Relaxed crystal structures

EuRu4Sb12 (Im-3), relaxed in r2SCAN:
{"group": "Im-3", "cell": {"a": 9.34}, "sites": [["Eu", "2a", 0, 0, 0], ["Ru", "8c", 0.25, 0.25, 0.25], ["Sb", "24g", 0, 0.1581, 0.3422]]}

ThRu4Sb12 (Im-3), relaxed in r2SCAN:
{"group": "Im-3", "cell": {"a": 9.317}, "sites": [["Th", "2a", 0, 0, 0], ["Ru", "8c", 0.25, 0.25, 0.25], ["Sb", "24g", 0, 0.1573, 0.339]]}

BaY4Sb12 (Im-3), relaxed in r2SCAN:
{"group": "Im-3", "cell": {"a": 10.55}, "sites": [["Ba", "2a", 0, 0, 0], ["Y", "8c", 0.25, 0.25, 0.25], ["Sb", "24g", 0, 0.1341, 0.358]]}

LaTh4Sb12 (Im-3), relaxed in r2SCAN:
{"group": "Im-3", "cell": {"a": 10.807}, "sites": [["La", "2a", 0, 0, 0], ["Th", "8c", 0.25, 0.25, 0.25], ["Sb", "24g", 0, 0.1268, 0.3432]]}

AcRu4Sb12 (Im-3), relaxed in r2SCAN:
{"group": "Im-3", "cell": {"a": 9.358}, "sites": [["Ac", "2a", 0, 0, 0], ["Ru", "8c", 0.25, 0.25, 0.25], ["Sb", "24g", 0, 0.1588, 0.3427]]}
